Relaxed point defects in MgHgSi2As4 (I-4)

Each is one defect in a periodic cell, named by the atoms that it adds and removes. Nearby atoms may have rearranged, and its site needn't be the most stable one. Unless it was free, the lattice is the bulk crystal's, which may come from another functional.

Hg in place of one As atom (As23Hg7Mg6Si12, charge +3), relaxed in r2SCAN:
48
Lattice="-8.8508 2.9503 -5.4391 -2.9503 8.8508 5.4391 2.9503 8.8508 -5.4391" pbc="T T T"
Hg -6.024 8.735 -8.308
As -4.338 10.399 -6.942
As -7.404 7.166 -6.755
As -7.348 13.033 -6.819
Si -5.983 11.467 -5.72
Si -5.93 5.911 -5.419
Mg -8.82 14.706 -5.449
Mg -3.001 8.863 -5.348
As 1.258 7.444 -4.151
As -7.081 16.172 -4.163
As -7.16 4.382 -4.132
As -4.657 7.362 -4.086
As -7.162 10.291 -4.089
As -1.212 10.266 -4.14
Hg -4.926 13.091 -3.98
Si -5.883 2.951 -2.777
Hg -8.845 5.925 -2.793
Hg -2.979 5.881 -2.676
Si -5.9 8.801 -2.724
Si 0 8.817 -2.693
Hg -8.904 11.887 -2.748
Hg -2.665 11.675 -2.486
Si -5.968 15.022 -2.478
As -10.307 10.125 -1.362
As -4.479 10.129 -1.36
As -1.427 1.723 -1.32
As -4.49 4.165 -1.297
As -7.363 7.555 -1.317
As -1.476 7.601 -1.326
As -7.351 13.533 -1.337
As -1.4 13.575 -1.293
As -4.365 16.136 -1.264
Si -2.938 2.95 -0.009
Mg -0.053 5.902 0
Mg -5.794 5.963 -0.015
Si -8.816 8.89 -0.03
Si -2.954 8.884 -0.021
Mg -5.887 11.849 -0.016
Si -2.966 14.761 0.057
As -1.725 4.449 1.33
As -7.561 10.378 1.288
As -1.724 10.399 1.302
As -4.192 7.408 1.363
As -4.224 13.272 1.358
Si -2.92 5.938 2.695
Hg -5.867 8.958 2.697
Si -2.963 11.826 2.719
Mg -2.925 8.854 5.387

Hg in place of one As atom (As23Hg7Mg6Si12, charge -1), relaxed in r2SCAN:
48
Lattice="-8.8508 2.9503 -5.4391 -2.9503 8.8508 5.4391 2.9503 8.8508 -5.4391" pbc="T T T"
Hg -6.021 8.792 -8.251
Si -2.958 11.729 -8.155
Hg -6.017 14.73 -8.005
As -4.377 10.338 -6.867
As -7.451 7.129 -6.738
As -7.456 12.881 -6.737
Si -5.932 11.519 -5.574
Si -0.002 11.72 -5.437
Mg -8.778 14.67 -5.405
Si -5.899 17.664 -5.392
Mg -8.82 20.589 -5.429
Si -6.021 5.851 -5.34
Mg -3.012 8.859 -5.254
Mg -2.87 14.555 -5.22
As 1.2 7.414 -4.11
As -7.21 10.133 -4.079
As -7.176 16.204 -4.075
As -7.242 4.357 -3.988
As -4.737 7.341 -4.049
As -1.29 10.33 -4.035
Hg -5.18 13.206 -4.02
Hg -2.622 12.54 -3.26
Hg -8.744 11.865 -2.76
Hg -2.973 5.858 -2.733
Si -0.077 8.823 -2.731
Hg -2.979 17.698 -2.702
Si -5.932 8.764 -2.612
Si -5.97 14.908 -2.493
As -4.362 10.164 -1.528
As -1.421 1.648 -1.315
As -4.435 4.141 -1.343
As -1.495 7.557 -1.323
As -10.23 10.131 -1.346
As -7.338 7.452 -1.156
As -7.413 13.555 -1.207
As -1.319 13.562 -1.183
As -4.45 16.111 -1.161
Si -2.995 8.886 -0.057
Mg -5.859 11.758 -0.101
Mg -0.097 5.829 0.017
Si -2.948 14.746 0.025
As -4.19 7.376 1.348
As -1.707 10.334 1.321
As -7.57 10.351 1.298
As -4.203 13.215 1.32
As -1.752 4.41 1.386
Si -2.957 11.77 2.716
Si -2.907 5.957 2.775

Hg in place of one As atom (As23Hg7Mg6Si12, charge -3), relaxed in r2SCAN:
48
Lattice="-8.8508 2.9503 -5.4391 -2.9503 8.8508 5.4391 2.9503 8.8508 -5.4391" pbc="T T T"
Hg -6.077 8.901 -8.153
Si -2.943 11.735 -8.166
Hg -5.963 14.754 -7.933
As -4.396 10.432 -6.825
As -7.464 12.902 -6.778
As -7.453 7.122 -6.744
Si -5.874 11.716 -5.518
Si 0.071 11.71 -5.455
Mg -8.712 14.764 -5.462
Si -5.986 5.847 -5.368
Si -5.849 17.634 -5.39
Mg -2.989 8.903 -5.296
Mg -2.705 14.549 -5.198
Hg -4.991 13.654 -4.413
As 1.209 7.426 -4.179
As -7.16 10.227 -4.154
As -4.749 7.408 -4.094
As -1.256 10.363 -4.076
As -7.225 4.369 -3.997
As -7.247 16.35 -4.019
Hg -3.105 12.184 -3.079
Hg -3.014 5.9 -2.779
Si -0.064 8.842 -2.805
Hg -8.719 11.889 -2.788
Si -5.994 8.819 -2.655
Hg -3.008 17.665 -2.696
Si -5.964 14.93 -2.634
As -4.366 10.12 -1.481
As -1.362 1.617 -1.354
As -4.364 4.115 -1.358
As -1.473 7.56 -1.39
As -10.172 10.084 -1.37
As -1.386 13.499 -1.319
As -7.367 13.602 -1.263
As -4.485 16.087 -1.181
As -7.234 7.41 -1.113
Mg -5.832 11.802 -0.153
Si -2.957 8.862 -0.057
Mg -0.054 5.886 0.008
Mg -11.694 11.71 -0.019
Si -2.918 14.728 -0.039
As -7.532 10.374 1.276
As -1.649 10.372 1.258
As -4.187 13.233 1.301
As -1.682 4.407 1.362
As -4.105 7.393 1.391
Si -2.929 11.767 2.671
Si -2.875 5.904 2.769

Hg in place of one As atom (As23Hg7Mg6Si12, charge +2, atomic moments summing to 0.5 μB), relaxed in r2SCAN:
48
Lattice="-8.8508 2.9503 -5.4391 -2.9503 8.8508 5.4391 2.9503 8.8508 -5.4391" pbc="T T T"
Hg -5.998 8.71 -8.323
Hg -5.935 14.737 -8.186
As -4.352 10.358 -6.976
As -7.417 7.172 -6.755
As -7.379 12.995 -6.789
Si -5.9 11.512 -5.692
Si -5.939 5.909 -5.423
Mg -8.814 14.711 -5.445
Mg -3.02 8.881 -5.341
As -7.068 16.158 -4.161
As -7.164 4.386 -4.114
As -4.668 7.365 -4.084
As 1.265 7.431 -4.132
As -7.155 10.276 -4.12
As -1.218 10.272 -4.136
Hg -4.982 13.148 -4.017
Si -5.89 2.924 -2.778
Hg -8.839 11.883 -2.756
Hg -2.99 5.879 -2.675
Si -5.911 8.813 -2.731
Si -0.006 8.817 -2.708
Hg -2.672 11.692 -2.495
Si -5.883 14.981 -2.504
As -10.299 10.135 -1.371
As -4.481 10.134 -1.36
As -1.428 1.72 -1.322
As -4.496 4.154 -1.302
As -7.367 7.554 -1.326
As -1.481 7.599 -1.331
As -7.344 13.564 -1.322
As -1.405 13.584 -1.288
As -4.381 16.174 -1.214
Si -2.941 2.948 -0.01
Mg -0.052 5.903 0.004
Mg -5.785 5.969 -0.027
Si -8.826 8.874 -0.034
Si -2.954 8.888 -0.019
Mg -11.776 11.802 -0.041
Mg -5.895 11.858 -0.027
Si -2.97 14.784 0.049
As -1.726 4.447 1.334
As -7.562 10.372 1.272
As -1.715 10.392 1.315
As -4.193 7.412 1.363
As -4.221 13.275 1.351
Si -2.92 5.943 2.697
Hg -5.887 8.95 2.706
Si -2.962 11.827 2.719

Hg in place of one As atom (As23Hg7Mg6Si12, charge -2, atomic moments summing to 0.4 μB), relaxed in r2SCAN:
48
Lattice="-8.8508 2.9503 -5.4391 -2.9503 8.8508 5.4391 2.9503 8.8508 -5.4391" pbc="T T T"
Hg -6.032 8.812 -8.197
Si -2.955 11.734 -8.154
Hg -5.97 14.741 -7.952
As -4.398 10.382 -6.849
As -7.476 7.127 -6.743
As -7.454 12.892 -6.744
Si -5.916 11.599 -5.534
Si -6.025 5.852 -5.361
Si 0.015 11.718 -5.433
Mg -8.74 14.682 -5.383
Si -5.878 17.667 -5.4
Mg -8.812 20.579 -5.432
Mg -3.018 8.873 -5.281
Mg -2.887 14.514 -5.146
As -4.754 7.366 -4.072
As 1.206 7.399 -4.117
As -7.22 10.157 -4.123
As -1.263 10.304 -4.067
Hg -5.06 13.301 -4.098
As -7.193 16.274 -4.056
As -7.241 4.36 -3.993
Hg -2.798 12.272 -3.051
Hg -8.741 11.871 -2.764
Hg -3.02 5.864 -2.736
Si -0.063 8.819 -2.749
Hg -2.993 17.676 -2.705
Si -5.959 8.8 -2.645
Si 0.045 14.768 -2.65
Si -5.943 14.921 -2.578
As -4.364 10.152 -1.502
As -1.502 7.553 -1.351
As -10.223 10.121 -1.351
As -1.415 1.639 -1.326
As -4.442 4.14 -1.311
As -7.402 13.6 -1.255
As -1.33 13.526 -1.186
As -4.465 16.099 -1.166
As -7.281 7.462 -1.142
Mg -5.861 11.801 -0.157
Mg -0.114 5.839 0.015
Si -3.004 8.853 -0.048
Si -2.945 14.735 0.013
As -1.709 10.335 1.3
As -7.549 10.372 1.286
As -4.219 13.221 1.315
As -1.731 4.39 1.4
As -4.177 7.343 1.373
Si -2.965 11.763 2.695

Si in place of one Hg atom (As24Hg5Mg6Si13, charge +2), relaxed in r2SCAN:
48
Lattice="-8.8508 2.9503 -5.4391 -2.9503 8.8508 5.4391 2.9503 8.8508 -5.4391" pbc="T T T"
Hg -5.912 8.894 -8.163
Si -2.953 11.816 -8.092
As -7.282 13.187 -6.854
As -7.414 7.181 -6.804
As -4.393 10.545 -6.745
Si -5.94 5.961 -5.452
Si 0.043 11.729 -5.463
Mg -2.939 8.839 -5.439
Si -5.847 11.835 -5.441
Mg -2.944 14.714 -5.412
Si -5.971 17.665 -5.426
As -4.65 7.394 -4.113
As 1.262 7.407 -4.142
As -7.181 10.343 -4.148
As -1.265 10.318 -4.115
As -4.667 13.317 -4.056
As -7.192 16.187 -4.068
As -7.257 4.515 -4.005
Si -5.939 8.835 -2.8
Si 0.037 8.893 -2.798
Si -8.842 5.899 -2.715
Hg -2.879 5.933 -2.735
Hg -8.863 11.83 -2.729
Hg -3.015 11.763 -2.69
Si -5.948 14.748 -2.679
Si 0.032 14.701 -2.677
Hg -2.957 17.675 -2.715
As -1.416 1.658 -1.379
As -7.46 7.478 -1.418
As -4.38 4.235 -1.315
As -1.382 7.661 -1.341
As -4.536 10.035 -1.297
As -10.334 10.101 -1.329
As -7.401 13.478 -1.283
As -1.464 13.464 -1.338
As -4.457 15.999 -1.331
Mg 0.016 5.919 -0.039
Si -2.951 8.825 -0.023
Mg -5.918 11.798 0.017
Mg -0.017 11.817 0.013
Si -2.95 14.746 -0.023
As -4.14 7.276 1.313
As -1.708 10.334 1.299
As -7.649 10.362 1.317
As -4.192 13.244 1.306
As -1.554 4.326 1.405
Si -2.937 11.8 2.68
Mg -2.947 8.841 5.426

Si in place of one Mg atom (As48Hg12Mg11Si25, charge +2), relaxed in r2SCAN:
96
Lattice="-8.8508 -8.8508 -5.4391 -8.8508 8.8508 5.4391 -5.9005 5.9005 -10.8782" pbc="T T T"
As -13.228 -1.569 -14.986
Hg -14.83 0.052 -13.483
As -13.24 1.683 -12.163
As -19.244 1.779 -12.203
As -13.262 -4.222 -12.14
Si -14.771 2.934 -10.855
Si -8.782 2.981 -10.937
Si -5.901 5.886 -10.869
Si -14.748 -2.951 -10.818
Mg -11.75 0.037 -10.81
Mg -17.689 5.883 -10.842
Mg -11.807 5.883 -10.842
As -10.124 -4.504 -9.492
As -13.482 -1.44 -9.525
As -16.02 1.427 -9.546
As -10.015 1.539 -9.529
As -13.519 4.438 -9.539
As -19.413 4.451 -9.5
As -7.439 4.503 -9.55
As -15.985 7.35 -9.538
As -10.106 7.338 -9.493
Si -14.755 -0.007 -8.151
Si -8.836 0.012 -8.159
Hg -11.814 2.954 -8.154
Hg -17.713 8.787 -8.159
Hg -11.793 -2.923 -8.131
Hg -17.679 2.926 -8.129
Hg -5.83 2.877 -8.064
Si -20.714 5.843 -8.137
Si -14.757 5.887 -8.149
Si -8.793 5.947 -8.135
Hg -11.846 8.844 -8.112
As -16.176 -1.278 -6.763
As -10.287 -1.226 -6.761
As -13.299 1.251 -6.778
As -16.214 4.648 -6.757
As -10.235 4.615 -6.792
As -19.261 7.133 -6.759
As -13.294 7.105 -6.756
As -16.192 10.529 -6.802
As -10.238 -7.32 -6.737
As -7.406 1.237 -6.738
As -7.414 7.167 -6.683
Mg -14.738 2.955 -5.457
Si -11.752 5.874 -5.453
Mg -14.76 8.808 -5.455
Mg -8.852 -2.954 -5.447
Si -11.801 0.013 -5.433
Si -5.898 -0.03 -5.422
Mg -8.831 2.943 -5.381
Si -17.746 5.856 -5.425
Mg -8.925 8.904 -5.431
Si -11.859 11.858 -5.365
As -16.453 1.479 -4.161
As -10.557 -4.387 -4.086
As -13.06 -1.517 -4.132
As -7.165 -1.515 -4.087
As -10.555 1.495 -4.082
As -4.655 1.488 -4.101
As -13.024 4.383 -4.125
As -16.49 7.388 -4.127
As -10.548 7.388 -4.107
As -13.069 10.268 -4.115
As -7.128 4.392 -4.046
Hg -3.005 -0.088 -2.79
Hg -14.688 0.073 -2.804
Hg -14.733 5.913 -2.789
Si -5.925 -2.985 -2.714
Si -11.826 -2.928 -2.697
Hg -8.843 0.017 -2.684
Si -17.651 2.888 -2.715
Si -11.799 2.947 -2.704
Si -5.879 2.923 -2.677
Hg -8.862 5.901 -2.697
Si -11.806 8.819 -2.716
As -16.253 4.198 -1.368
As -10.353 -1.708 -1.319
As -4.47 -1.723 -1.322
As -13.236 1.678 -1.302
As -7.339 1.709 -1.276
As -4.344 4.109 -1.329
As -10.358 4.195 -1.314
As -13.261 7.572 -1.325
As -10.356 10.077 -1.347
Si -14.825 2.889 -0.055
Si -8.845 2.983 0.037
Mg -11.883 5.812 0.012
Mg -5.848 5.84 -0.042
Si -8.857 8.814 -0.029
Mg -11.786 11.76 0.018
Si -2.902 2.88 0.085
As -10.143 7.318 1.27
As -13.594 4.337 1.36
As -7.583 4.501 1.366
Si -8.907 5.948 2.718
As -7.462 7.307 4.121

As in place of one Si atom (As49Hg12Mg12Si23, charge +1), relaxed in r2SCAN:
96
Lattice="-8.8508 -8.8508 -5.4391 -8.8508 8.8508 5.4391 -5.9005 5.9005 -10.8782" pbc="T T T"
As -13.05 -1.503 -14.991
Hg -14.748 0.005 -13.621
As -13.24 -4.201 -12.208
As -19.143 1.699 -12.201
As -13.25 1.705 -12.225
Mg -11.771 0.035 -10.918
Si -14.73 2.969 -10.898
Si -8.842 2.953 -10.885
Mg -17.699 5.902 -10.875
As -10.096 -4.463 -9.555
As -13.435 -1.497 -9.598
As -10.086 1.445 -9.555
As -16.066 1.496 -9.597
As -19.411 4.461 -9.554
As -7.603 4.454 -9.55
As -13.5 4.451 -9.542
As -16.002 7.35 -9.545
As -10.105 7.351 -9.547
As -14.75 -0.002 -8.157
Si -8.845 0 -8.157
Hg -5.909 2.948 -8.163
Hg -11.753 2.979 -8.197
Si -20.654 5.907 -8.16
Si -14.747 5.909 -8.159
Si -8.852 5.901 -8.168
Hg -17.703 8.855 -8.154
Hg -11.804 8.856 -8.158
Hg -11.77 -2.993 -8.118
Hg -17.733 2.998 -8.117
As -10.292 -7.154 -6.768
As -10.291 -1.256 -6.772
As -7.402 1.245 -6.773
As -16.192 4.665 -6.763
As -10.282 4.655 -6.76
As -19.205 7.144 -6.774
As -13.3 7.148 -6.772
As -7.389 7.143 -6.794
As -16.192 10.547 -6.766
As -16.243 -1.32 -6.717
As -13.253 1.311 -6.726
Si -5.918 5.879 -5.458
Mg -8.87 8.802 -5.474
Mg -14.705 -2.982 -5.398
Mg -8.843 -2.96 -5.438
Si -11.781 -0.025 -5.422
Si -5.902 -0.003 -5.441
Mg -8.844 2.941 -5.439
Mg -14.79 2.97 -5.401
Si -17.705 5.905 -5.435
Si -11.806 5.892 -5.444
Mg -14.747 8.847 -5.435
Si -11.799 11.798 -5.436
Mg -14.747 14.745 -5.439
As -10.557 -4.398 -4.115
As -13.045 -1.493 -4.084
As -7.148 -1.505 -4.111
As -16.457 1.491 -4.089
As -10.555 1.503 -4.11
As -4.658 1.503 -4.115
As -13.05 4.393 -4.109
As -7.154 4.401 -4.102
As -16.456 7.404 -4.109
As -10.571 7.405 -4.115
As -13.048 10.302 -4.104
Hg -8.899 5.877 -2.756
Si -11.795 -2.959 -2.714
Si -5.892 -2.947 -2.726
Hg -14.752 0.004 -2.686
Hg -8.836 0.004 -2.721
Hg -2.958 0.012 -2.715
Si -11.804 2.947 -2.717
Si -5.901 2.947 -2.723
Si -17.7 2.953 -2.711
Hg -14.752 5.905 -2.721
Si -11.808 8.85 -2.715
As -10.355 -1.701 -1.333
As -4.448 -1.705 -1.338
As -13.244 1.705 -1.323
As -7.344 1.706 -1.326
As -16.246 4.199 -1.337
As -10.36 4.19 -1.328
As -4.452 4.182 -1.331
As -13.245 7.598 -1.327
As -10.349 10.097 -1.339
Mg -5.895 -0.005 -0.005
Si -8.851 2.948 0.003
Si -2.945 2.94 0.002
Si -14.752 2.951 0.001
Mg -11.804 5.894 0.002
Si -8.869 8.865 0.021
Mg -11.801 11.792 0.001
As -13.504 4.448 1.33
As -7.609 4.458 1.328
As -10.102 7.343 1.332
Si -8.85 5.9 2.725
As -7.401 7.141 4.109
